Relaxed structures from a DFT study of Cl on O's site in amorphous In-Ga-Zn oxide (In:Ga:Zn = 3:1:1)

They can include metastable forms and reference structures, such as a clean host or a free molecule. Learned potentials proposed many of the starting structures, and made any amorphous part.

A periodic cell (ClGa14In42O97Zn14, charge +1), relaxed in r2SCAN:
168
Lattice="12.9138 0 0 0 12.9138 0 0 0 12.9138" pbc="T T T"
In 4.869 10.641 0.145
O 3.788 12.471 0.243
O 11.3 1.781 0.311
Ga 5.159 0.8 0.441
Ga 9.39 1.396 0.414
O 4.092 2.432 0.398
O 8.709 9.712 0.523
O 1.104 5.887 0.604
In 2.027 2.441 0.707
O 11.702 8.392 0.663
Zn 2.373 9.079 0.947
O 11.256 4.963 0.964
In 0.027 12.745 1.008
O 8.49 6.145 1.056
O 5.957 5.151 1.18
O 1.108 10.846 1.237
Ga 2.799 5.806 1.277
O 6.41 11.771 1.272
Ga 11.853 3.209 1.358
O 6.186 8.38 1.489
In 12.499 6.71 1.745
O 3.663 7.328 1.712
Ga 12.565 9.714 1.729
O 11.331 11.238 1.656
O 6.155 1.543 1.759
O 1.819 0.685 2.022
O 0.612 3.222 2.004
O 3.803 10.146 1.956
O 8.984 0.959 2.128
In 5.173 3.433 2.105
O 3.131 4.261 2.194
O 1.084 8.317 2.15
In 7.472 10.045 2.191
Ga 7.313 0.185 2.47
In 6.951 6.59 2.549
In 2.804 11.85 2.452
In 9.681 5.364 2.632
O 12.086 0.606 2.813
Cl 10.453 3.085 3.13
In 4.625 8.618 3.137
O 8.36 11.609 3.217
In 10.307 12.459 3.218
O 8.357 8.408 3.327
O 11.067 6.648 3.494
O 12.07 9.289 3.465
O 7.921 5.104 3.631
O 0.819 6.043 3.636
In 0.846 0.849 3.946
In 1.912 4.119 3.905
Ga 1.428 7.823 3.91
O 6.028 9.988 3.986
O 5.324 3.327 4.107
O 5.812 7.174 4.141
In 10.235 8.697 4.191
O 1.259 11.586 4.168
O 3.944 12.482 4.229
O 6.727 0.646 4.264
O 3.159 7.907 4.443
O 2.449 2.108 4.512
Zn 4.509 1.609 4.62
O 10.774 10.922 4.771
Ga 12.709 10.44 4.894
O 10.039 0.793 5.017
Zn 6.832 4.258 4.997
In 5.962 11.793 5.006
Zn 8.232 1.405 5.187
O 0.202 3.686 5.192
In 12.181 5.621 5.151
O 0.667 8.712 5.335
In 7.288 8.781 5.279
In 4.355 6.614 5.609
In 11.287 2.415 5.666
O 10.517 4.475 5.655
O 2.96 4.838 5.664
In 2.64 11.577 5.826
O 0.037 1.146 5.948
O 9.221 8.253 5.969
O 8.088 3.149 6.128
Zn 1.467 2.479 6.25
O 7.661 10.925 6.163
In 9.73 11.8 6.338
O 5.746 5.227 6.384
O 5.067 1.86 6.504
O 5.808 8.098 6.631
O 0.086 11.062 6.601
O 0.313 6.43 6.74
O 2.84 9.756 6.705
O 4.808 11.715 6.783
Ga 1.633 8.346 6.899
In 4.335 3.829 7.127
O 8.3 0.492 7.196
Ga 9.488 4.342 7.179
Zn 1.84 5.306 7.284
O 3.03 7.105 7.281
O 2.162 12.746 7.448
In 6.943 2.15 7.616
O 2.696 2.501 7.64
Zn 6.76 6.612 7.608
In 4.662 9.629 7.578
O 10.856 0.023 7.74
O 10.618 2.75 7.726
In 0.079 12.894 7.791
Zn 9.418 8.7 7.893
O 10.319 10.363 7.855
In 3.952 0.665 7.966
O 8.196 5.343 7.971
Zn 12.272 9.91 8.028
In 7.064 11.826 8.082
Ga 9.682 1.252 8.548
O 0.664 8.562 8.457
O 10.806 5.156 8.551
O 3.244 4.847 8.723
In 12.505 6.61 8.735
O 5.883 0.533 8.803
O 5.689 3.363 8.763
O 0.548 4.532 8.842
O 6.197 10.166 8.785
Ga 11.846 3.59 9.032
Ga 3.723 6.687 9.044
O 7.993 7.903 8.953
O 10.881 7.87 9.138
O 0.124 1.885 9.291
O 8.306 2.296 9.262
O 5.577 6.486 9.276
O 4.131 8.654 9.405
O 12.555 11.46 9.368
In 2.024 3.02 9.545
In 9.303 6.36 9.579
In 10.409 11.585 9.644
Zn 6.513 4.838 9.747
O 8.347 11.856 9.721
O 3.494 1.416 10.13
In 6.292 8.567 10.079
O 10.411 0.781 10.24
O 2.279 7.031 10.175
In 5.615 1.937 10.365
In 2.431 9.127 10.514
Zn 9.193 3.107 10.744
O 11.204 3.496 10.834
O 8.24 4.91 10.751
O 2.215 11.304 10.783
O 12.492 6.304 10.955
Ga 0.397 11.118 11.022
O 10.433 10.018 11.073
In 12.128 1.387 11.204
In 11.595 8.272 11.297
Zn 2.737 0.122 11.446
O 5.862 3.757 11.436
O 0.508 9.31 11.391
In 1.508 5.702 11.474
O 2.106 3.685 11.575
O 9.963 6.891 11.614
O 6.274 10.185 11.635
In 7.428 11.894 11.553
O 6.128 0.587 11.811
O 6.701 7.276 11.771
Zn 11.098 5.215 11.88
Zn 4.07 3.98 11.967
O 12.139 12.143 12.036
O 1.096 1.08 12.287
O 3.62 8.992 12.35
O 3.607 5.777 12.46
O 8.697 2.934 12.65
O 9.071 12.648 12.569
In 7.431 4.63 12.671
In 8.493 7.849 12.714
In 4.963 7.338 12.911
In 10.28 10.981 12.854

A periodic cell (ClGa14In42O97Zn14, charge +1), relaxed in HSE06:
168
Lattice="12.9138 0 0 0 12.9138 0 0 0 12.9138" pbc="T T T"
In 4.954 7.383 -0.001
In 4.887 10.678 0.168
O 3.806 12.489 0.209
O 11.285 1.783 0.29
Ga 5.146 0.831 0.43
Ga 9.389 1.376 0.404
O 4.063 2.449 0.428
O 8.729 9.654 0.53
O 1.125 5.907 0.603
In 2.009 2.399 0.691
O 11.73 8.367 0.659
O 11.271 4.961 0.957
Zn 2.387 9.088 0.994
In 0.032 12.704 1.002
O 8.482 6.118 1.054
O 5.986 5.098 1.209
Ga 11.852 3.202 1.335
Ga 2.812 5.82 1.293
O 1.102 10.825 1.272
O 6.418 11.743 1.305
O 6.194 8.359 1.509
O 11.321 11.215 1.638
In 12.514 6.698 1.747
O 3.656 7.361 1.708
Ga 12.551 9.692 1.739
O 6.129 1.528 1.77
O 1.815 0.648 2.015
O 0.619 3.209 1.955
O 3.819 10.17 1.978
O 8.977 0.945 2.113
In 5.157 3.422 2.131
O 3.152 4.309 2.247
O 1.075 8.307 2.176
In 7.495 10.028 2.186
Ga 7.311 0.165 2.468
In 2.782 11.829 2.504
In 9.686 5.358 2.621
In 6.947 6.569 2.551
O 12.09 0.579 2.789
Cl 10.455 3.084 3.107
In 4.641 8.618 3.141
O 8.386 11.592 3.192
In 10.309 12.456 3.215
O 8.364 8.41 3.338
O 11.073 6.625 3.485
O 12.05 9.289 3.48
O 7.945 5.126 3.644
O 0.824 6.033 3.641
In 0.832 0.856 3.929
In 1.932 4.126 3.928
Ga 1.438 7.805 3.923
O 6.039 9.982 3.993
O 5.344 3.304 4.115
O 5.808 7.162 4.132
In 10.232 8.684 4.193
O 1.256 11.599 4.189
O 6.733 0.609 4.263
O 3.931 12.463 4.257
O 3.174 7.902 4.439
O 2.441 2.099 4.493
Zn 4.509 1.607 4.644
O 10.788 10.941 4.778
Ga 12.709 10.438 4.897
O 10.037 0.8 5.003
Zn 6.839 4.264 5.005
In 5.955 11.777 5.008
In 12.179 5.58 5.129
Zn 8.224 1.397 5.2
O 0.205 3.661 5.155
O 0.69 8.718 5.331
In 7.294 8.787 5.274
In 4.36 6.622 5.612
In 11.283 2.399 5.669
O 10.527 4.442 5.66
O 2.969 4.843 5.673
In 2.638 11.586 5.84
O 0.033 1.138 5.934
O 9.218 8.276 5.962
O 8.077 3.144 6.142
Zn 1.478 2.45 6.238
O 7.665 10.939 6.161
In 9.725 11.792 6.333
O 5.733 5.235 6.389
O 5.061 1.879 6.529
O 5.814 8.11 6.617
O 0.102 11.048 6.605
O 0.272 6.391 6.719
O 2.855 9.778 6.719
O 4.827 11.722 6.792
Ga 1.645 8.378 6.901
In 4.333 3.848 7.148
O 8.292 0.499 7.194
Ga 9.495 4.333 7.184
Zn 1.835 5.329 7.275
O 3.025 7.124 7.278
O 2.161 12.782 7.428
In 6.946 2.162 7.635
O 2.691 2.526 7.645
Zn 6.754 6.613 7.619
In 4.679 9.634 7.575
O 10.855 0.021 7.71
O 10.636 2.742 7.723
In 0.07 12.875 7.767
Zn 9.412 8.696 7.897
O 10.312 10.365 7.856
In 3.947 0.689 7.964
O 8.215 5.362 7.957
Zn 12.266 9.904 8.027
In 7.051 11.844 8.066
O 0.628 8.521 8.422
Ga 9.694 1.247 8.536
O 10.789 5.138 8.567
O 3.236 4.874 8.718
In 12.468 6.594 8.701
O 5.874 0.545 8.809
O 5.692 3.372 8.773
O 0.535 4.534 8.832
O 6.22 10.169 8.762
Ga 11.847 3.581 9.04
Ga 3.721 6.71 9.043
O 7.988 7.904 8.973
O 10.862 7.849 9.136
O 8.335 2.309 9.241
O 0.122 1.895 9.31
O 5.568 6.505 9.276
O 4.138 8.689 9.404
O 12.544 11.468 9.351
In 2.005 3.04 9.538
In 9.286 6.355 9.58
In 10.402 11.576 9.633
O 8.346 11.866 9.694
Zn 6.473 4.857 9.787
O 3.481 1.424 10.116
In 6.297 8.603 10.079
O 10.428 0.753 10.215
O 2.338 7.063 10.233
In 5.575 1.948 10.359
In 2.469 9.149 10.559
Zn 9.183 3.131 10.735
O 11.193 3.491 10.833
O 8.21 4.929 10.777
O 2.194 11.298 10.769
O 12.509 6.309 10.936
Ga 0.376 11.104 11
O 10.473 10.03 11.073
In 12.119 1.371 11.2
In 11.602 8.264 11.286
Zn 2.73 0.109 11.428
O 5.84 3.747 11.445
O 0.509 9.303 11.351
In 1.518 5.726 11.48
In 7.413 11.944 11.502
O 2.108 3.713 11.553
O 9.97 6.891 11.604
O 6.26 10.252 11.623
O 6.137 0.634 11.813
O 6.677 7.347 11.773
Zn 11.12 5.221 11.87
Zn 4.056 3.998 11.996
O 12.151 12.138 12.037
O 1.089 1.071 12.277
O 3.638 9.035 12.379
O 3.634 5.795 12.493
O 8.679 2.902 12.633
O 9.058 12.629 12.553
In 7.423 4.572 12.693
In 8.492 7.806 12.71
In 10.253 10.964 12.853

A periodic cell (ClGa14In42O97Zn14, charge -1), relaxed in r2SCAN:
168
Lattice="12.9138 0 0 0 12.9138 0 0 0 12.9138" pbc="T T T"
In 4.859 7.285 0.031
O 3.76 12.532 0.005
O 0.39 1.791 0.122
O 10.777 1.822 0.3
O 8.454 9.988 0.29
Ga 5.352 0.632 0.465
O 4.241 2.328 0.494
O 1.155 5.702 0.638
Ga 8.914 1.697 0.665
O 8.46 6.422 0.745
O 11.685 8.372 0.74
Zn 2.12 8.938 0.829
O 6.143 11.699 0.843
O 11.464 4.559 0.913
In 2.208 2.363 1.029
O 5.92 5.311 1.023
In 0.065 12.661 1.087
Ga 2.854 5.64 1.312
Ga 12.049 2.672 1.43
O 6.05 8.55 1.37
O 0.91 10.725 1.371
O 6.576 1.655 1.53
O 3.432 7.311 1.644
In 12.511 6.53 1.71
O 11.205 11.317 1.732
O 3.579 10.056 1.823
In 5.435 3.507 1.941
In 9.645 5.058 1.942
Ga 12.344 9.643 1.935
O 1.875 0.459 2.086
In 7.285 10.331 2.068
O 3.189 4.109 2.223
O 0.881 8.299 2.255
In 7.123 6.772 2.372
O 9.008 1.551 2.534
O 0.716 2.97 2.502
O 11.942 0.91 2.587
In 2.485 11.502 2.739
O 10.787 6.623 2.823
In 4.591 8.596 2.998
In 10.12 12.716 2.997
O 8.128 12.004 3.095
Ga 7.271 0.87 3.189
O 7.992 5.005 3.184
O 8.224 8.488 3.262
O 0.863 5.923 3.596
O 5.529 0.376 3.698
Cl 11.016 3.72 3.673
O 5.586 6.863 3.689
O 11.655 9.445 3.689
In 0.717 1.032 3.848
O 5.904 10.102 3.817
Ga 1.507 7.704 3.864
O 5.429 3.442 3.951
In 1.936 4.062 4.011
O 0.735 11.675 4.126
In 10.14 8.032 4.202
Zn 4.446 1.826 4.447
O 3.192 7.959 4.407
O 2.468 2.032 4.555
O 3.379 11.74 4.58
Zn 7 4.338 4.758
O 7.614 1.821 4.873
Zn 9.309 2.72 4.91
Ga 12.168 10.772 4.859
O 10.722 11.957 4.853
In 7.31 9.191 5.113
In 5.426 11.771 5.055
In 4.416 6.463 5.349
O 0.56 8.028 5.389
In 12.63 5.906 5.46
O 3.178 4.751 5.624
O 10.684 6.475 5.648
O 0.559 3.97 5.748
O 9.267 9.161 5.781
O 0.13 0.917 5.936
In 1.912 11.328 5.999
In 11.003 1.358 6.136
O 8.621 4.168 6.069
O 7.387 11.212 6.06
O 5.893 5.173 6.226
O 5.886 8.073 6.154
Zn 1.438 2.233 6.318
O 4.938 1.679 6.354
In 9.496 11.41 6.444
O 2.749 9.622 6.65
O 12.79 10.664 6.585
Ga 9.623 5.498 6.794
In 7.016 1.754 6.913
Ga 1.747 8.082 6.894
In 4.509 3.72 7.066
O 4.876 11.473 7.115
O 0.821 6.324 7.219
O 3.461 7.205 7.173
Zn 1.859 4.699 7.32
Zn 6.667 6.607 7.276
In 4.65 9.309 7.369
O 8.473 0.348 7.51
O 2.041 12.582 7.625
O 10.931 12.713 7.627
O 2.701 2.455 7.666
O 8.555 6.797 7.676
In 3.929 0.511 7.91
Zn 8.666 8.804 7.991
O 10.071 10.117 8.034
O 10.845 2.375 8.097
Zn 12.162 9.529 8.178
In 6.906 11.612 8.21
In 0.035 12.729 8.204
O 6.222 3.224 8.294
O 10.745 5.256 8.334
O 6.756 9.496 8.258
O 5.958 0.499 8.575
O 3.452 4.742 8.618
O 1.025 8.634 8.575
Ga 9.623 1.12 8.841
Ga 3.842 6.557 8.89
Ga 11.653 3.734 8.969
O 0.531 4.207 9.019
O 5.754 6.484 9.041
In 0.164 6.655 9.111
O 11.394 7.921 9.334
O 4.236 8.621 9.341
Zn 6.602 4.769 9.432
O 12.438 11.091 9.463
In 1.973 2.623 9.638
In 9.61 6.6 9.644
O 0.393 1.237 9.773
O 8.34 2.099 9.785
In 10.242 11.243 9.754
O 3.676 1.294 9.946
O 8.164 11.593 9.92
O 2.337 6.807 10.047
In 6.251 1.889 10.11
O 8.414 8.292 10.142
In 6.276 8.514 10.101
O 10.467 0.344 10.299
In 2.42 9.028 10.307
O 8.299 5.058 10.413
O 2.251 11.221 10.672
O 11.149 3.479 10.782
Zn 9.168 3.318 10.962
O 5.92 3.789 11.105
O 12.743 6.181 11.142
Ga 0.451 11.044 11.07
Zn 3.265 12.793 11.099
O 5.888 10.24 11.291
In 11.904 1.4 11.384
O 10.538 9.96 11.378
In 1.738 5.45 11.52
In 11.779 8.229 11.527
O 2.281 3.43 11.552
O 0.685 9.254 11.57
O 6.137 0.601 11.693
O 10.225 6.754 11.691
O 6.555 7.167 11.777
In 7.293 11.743 11.817
Zn 4.202 3.69 11.874
Zn 11.323 5.068 11.957
O 12.318 12.182 12.098
O 3.449 8.817 12.246
In 7.269 5.09 12.329
In 8.6 8.098 12.3
O 3.662 5.55 12.479
O 8.568 3.43 12.897
In 4.558 10.557 12.883
In 10.185 11.275 12.882
O 8.812 12.84 12.899

A periodic cell (ClGa14In42O97Zn14, charge -1), relaxed in HSE06:
168
Lattice="12.9138 0 0 0 12.9138 0 0 0 12.9138" pbc="T T T"
In 4.858 7.262 0.049
In 10.15 11.187 0.006
O 0.402 1.81 0.118
O 10.806 1.816 0.274
O 8.483 9.887 0.341
Ga 5.336 0.627 0.448
O 4.191 2.325 0.472
Ga 8.965 1.648 0.608
O 1.153 5.716 0.622
O 11.726 8.38 0.735
O 8.452 6.349 0.76
O 6.174 11.676 0.829
O 11.444 4.565 0.921
Zn 2.163 8.92 0.863
O 5.922 5.259 1.032
In 2.194 2.345 1.061
In 0.056 12.661 1.073
Ga 2.842 5.632 1.305
Ga 12.052 2.676 1.418
O 6.056 8.517 1.383
O 0.914 10.736 1.384
O 6.456 1.626 1.596
In 12.543 6.555 1.707
O 3.444 7.291 1.658
O 11.206 11.319 1.723
O 3.598 10.056 1.838
In 5.38 3.481 1.946
Ga 12.368 9.649 1.937
In 9.691 5.121 2.026
O 1.868 0.441 2.078
In 7.295 10.314 2.073
O 3.161 4.103 2.219
O 0.905 8.303 2.269
In 7.115 6.745 2.389
O 8.976 1.503 2.467
O 0.709 2.959 2.511
O 11.941 0.899 2.567
In 2.471 11.489 2.742
O 10.846 6.664 2.836
In 4.612 8.59 3.008
In 10.115 12.718 2.991
O 8.135 11.987 3.091
Ga 7.261 0.861 3.199
O 8.022 5.033 3.215
O 8.234 8.435 3.283
Cl 11.008 3.694 3.65
O 0.887 5.928 3.594
O 5.58 6.853 3.698
O 11.691 9.466 3.686
O 5.553 0.354 3.793
In 0.71 1.038 3.83
O 5.945 10.074 3.817
O 5.407 3.457 3.948
Ga 1.535 7.698 3.871
In 1.944 4.064 4.022
O 0.748 11.696 4.137
In 10.175 8.065 4.201
O 3.214 7.979 4.411
Zn 4.464 1.829 4.475
O 2.467 2.028 4.532
O 3.388 11.645 4.566
Zn 6.984 4.352 4.761
O 10.716 11.97 4.842
O 7.599 1.87 4.872
Ga 12.171 10.806 4.852
Zn 9.297 2.769 4.978
In 7.354 9.18 5.125
In 5.423 11.709 5.064
In 4.418 6.476 5.36
O 0.596 8.012 5.397
In 12.661 5.923 5.467
O 3.188 4.765 5.62
O 10.719 6.497 5.642
O 0.571 3.993 5.731
O 9.327 9.24 5.712
O 0.114 0.948 5.893
In 1.923 11.312 5.995
In 11.004 1.366 6.108
O 8.626 4.247 6.073
O 7.386 11.182 6.084
O 5.887 5.2 6.239
O 5.906 8.11 6.166
Zn 1.447 2.231 6.294
O 4.92 1.711 6.389
In 9.496 11.398 6.429
O 12.794 10.672 6.572
O 2.748 9.634 6.705
Ga 9.637 5.559 6.798
In 6.995 1.745 6.911
Ga 1.753 8.086 6.915
In 4.513 3.748 7.076
O 4.875 11.477 7.117
O 0.822 6.327 7.24
O 3.472 7.225 7.173
Zn 1.86 4.697 7.337
Zn 6.678 6.635 7.281
In 4.655 9.317 7.391
O 8.457 0.343 7.487
O 2.026 12.633 7.559
O 10.931 12.729 7.597
O 2.677 2.505 7.664
O 8.569 6.853 7.689
In 3.918 0.528 7.911
O 10.86 2.392 8.069
O 10.039 10.146 8.054
Zn 8.635 8.849 8.163
Zn 12.15 9.543 8.183
In 6.905 11.625 8.204
In 0.03 12.736 8.177
O 6.226 3.229 8.284
O 10.725 5.27 8.349
O 6.724 9.518 8.317
O 5.943 0.498 8.585
O 3.474 4.772 8.608
O 1.005 8.63 8.582
Ga 9.639 1.133 8.784
Ga 3.846 6.574 8.888
Ga 11.646 3.745 8.961
O 0.518 4.208 9.009
O 5.758 6.504 9.046
In 0.146 6.672 9.114
O 11.372 7.918 9.345
Zn 6.581 4.776 9.444
O 4.226 8.626 9.354
O 12.428 11.118 9.437
In 1.942 2.611 9.623
O 0.373 1.235 9.746
O 8.344 2.105 9.708
In 9.6 6.587 9.664
In 10.242 11.29 9.759
O 3.615 1.259 9.921
O 8.155 11.591 9.915
O 2.341 6.817 10.05
In 6.29 1.893 10.096
In 6.247 8.501 10.134
O 8.388 8.268 10.181
O 10.466 0.379 10.263
In 2.412 9.02 10.32
O 8.284 5.062 10.434
O 2.237 11.194 10.637
O 11.148 3.484 10.771
Zn 9.168 3.304 10.906
Ga 0.438 11.04 11.042
O 5.9 3.771 11.09
O 12.741 6.188 11.133
Zn 3.249 12.756 11.084
O 5.908 10.217 11.327
In 11.915 1.388 11.368
O 10.576 10.003 11.357
O 2.267 3.465 11.486
In 1.736 5.463 11.504
In 11.759 8.239 11.521
O 0.661 9.254 11.532
O 6.151 0.623 11.691
O 10.217 6.767 11.702
O 6.541 7.134 11.798
In 7.276 11.759 11.793
Zn 4.176 3.683 11.858
Zn 11.326 5.068 11.959
O 12.362 12.205 12.079
In 8.548 8.02 12.33
O 3.462 8.812 12.261
In 7.263 5.01 12.352
O 3.653 5.55 12.485
O 8.495 3.295 12.787
In 4.583 10.536 12.906
O 3.79 12.5 12.893
O 8.835 12.785 12.856

A periodic cell (Ga14In42O98Zn14), relaxed in r2SCAN:
168
Lattice="12.9138 0 0 0 12.9138 0 0 0 12.9138" pbc="T T T"
In 4.501 10.647 0.008
O 8.875 12.8 0.008
O 0.473 1.806 0.121
O 8.657 3.494 0.117
In 4.853 7.373 0.07
In 10.151 11.174 0.11
O 10.84 1.802 0.178
Ga 5.346 0.729 0.508
O 4.232 2.403 0.497
O 8.527 9.893 0.517
Ga 9.02 1.671 0.602
O 1.187 5.745 0.642
O 11.733 8.338 0.84
O 8.507 6.362 0.856
O 6.109 11.763 0.907
O 11.53 4.447 0.99
Zn 2.201 8.925 1.016
In 2.238 2.38 1.079
In 0.146 12.606 1.05
O 5.981 5.287 1.185
Ga 2.894 5.637 1.326
Ga 12.114 2.591 1.358
O 0.976 10.675 1.436
O 6.109 8.452 1.548
O 6.475 1.681 1.708
O 3.5 7.291 1.729
In 9.627 4.848 1.774
In 12.6 6.573 1.77
O 11.309 11.304 1.774
O 3.684 10.06 1.93
In 5.375 3.503 2.038
Ga 12.397 9.621 2.044
O 1.915 0.423 2.104
In 7.222 10.372 2.101
O 3.167 4.119 2.299
O 0.926 8.287 2.429
O 11.963 0.93 2.501
O 9.065 1.615 2.462
In 7.18 6.72 2.457
O 0.681 2.986 2.592
In 2.494 11.453 2.85
O 10.928 6.246 3.01
In 10.152 12.757 2.962
In 4.647 8.512 3.123
O 8.158 12.042 3.054
Ga 7.294 0.858 3.229
O 8.184 4.803 3.291
O 8.31 8.3 3.401
In 0.723 1.037 3.813
O 0.787 5.958 3.754
O 11.645 9.362 3.784
O 5.585 0.379 3.889
O 5.732 6.572 3.912
O 6.008 10.027 3.878
O 5.524 3.424 4.067
In 1.941 4.038 4.107
Ga 1.41 7.739 4.143
O 0.739 11.67 4.172
In 10.175 7.886 4.319
Zn 8.906 3.254 4.356
O 10.813 3.265 4.444
O 2.577 1.984 4.519
O 3.217 7.869 4.461
Zn 4.558 1.843 4.637
In 11.883 5.11 4.647
O 3.443 11.44 4.672
Zn 6.677 4.812 4.769
O 10.713 11.945 4.768
O 7.916 1.678 4.864
Ga 12.154 10.768 4.915
In 5.5 11.697 5.113
In 7.435 9.186 5.202
In 4.33 6.489 5.539
O 0.94 8.841 5.508
O 0.257 3.82 5.666
O 3.088 4.784 5.689
O 10.557 6.27 5.699
O 0.174 1.005 5.84
O 9.34 8.959 5.911
In 1.909 11.048 6.028
In 11.517 2.283 6.132
O 7.518 11.237 6.073
O 8.409 4.147 6.235
O 5.889 8.137 6.194
Zn 1.971 1.607 6.346
In 9.497 11.943 6.43
O 5.764 5.221 6.479
O 4.968 1.745 6.597
O 12.702 10.938 6.701
In 7.214 2.249 6.756
Zn 1.446 4.695 7.036
Ga 9.512 5.465 6.978
O 0.791 6.501 7.042
Ga 1.797 8.139 7.094
O 5.04 11.486 7.156
O 10.886 0.437 7.293
In 4.397 3.764 7.341
O 2.81 9.749 7.276
O 2.116 12.789 7.341
Zn 6.65 6.727 7.39
O 3.508 7.215 7.371
In 4.785 9.338 7.55
O 8.288 0.572 7.591
O 2.411 2.959 7.554
O 8.53 6.852 7.801
Zn 8.839 8.942 7.848
O 10.649 2.862 7.948
In 4.092 0.318 8.043
O 10.009 10.52 7.963
In 12.856 12.829 7.989
Zn 12.146 9.659 8.228
O 6.904 9.53 8.324
In 7.022 11.673 8.266
O 6.282 3.214 8.406
O 10.739 5.457 8.496
Ga 9.691 1.326 8.692
O 0.904 8.643 8.7
In 12.836 6.695 8.915
O 0.47 4.444 8.978
Ga 11.637 3.902 9.071
O 3.761 4.67 9.136
Ga 3.93 6.531 9.072
O 5.796 0.139 9.203
O 5.843 6.583 9.175
O 11.259 8.102 9.331
O 12.423 11.279 9.395
O 0.275 1.479 9.507
Zn 6.545 4.807 9.534
O 4.364 8.735 9.521
In 1.929 2.828 9.573
O 3.469 1.378 9.808
O 8.493 2.207 9.849
In 9.534 6.736 9.769
In 10.232 11.326 9.857
O 8.198 11.65 10.035
O 10.584 0.461 10.061
In 6.443 1.886 10.126
O 2.463 6.932 10.138
In 6.381 8.591 10.209
In 2.447 9.079 10.32
O 8.467 8.424 10.393
O 8.292 5.128 10.526
O 2.284 11.287 10.584
O 11.216 3.547 10.849
Zn 9.238 3.451 11.04
Ga 0.479 11.117 10.97
Zn 3.245 12.895 11.027
O 12.763 6.289 11.071
O 5.969 3.768 11.19
In 11.983 1.406 11.292
O 10.661 10.058 11.441
O 2.225 3.527 11.538
In 1.77 5.569 11.489
In 11.828 8.277 11.544
O 0.677 9.364 11.538
O 5.976 10.228 11.502
Zn 4.163 3.737 11.742
O 10.289 6.785 11.802
O 6.373 0.847 11.899
O 6.583 7.169 11.911
In 7.246 11.858 11.853
Zn 11.448 5.145 12.009
O 12.437 12.288 12.034
In 7.2 5.085 12.398
O 3.42 8.885 12.352
O 3.715 5.583 12.526
In 8.61 8.052 12.472
O 3.804 12.634 12.819
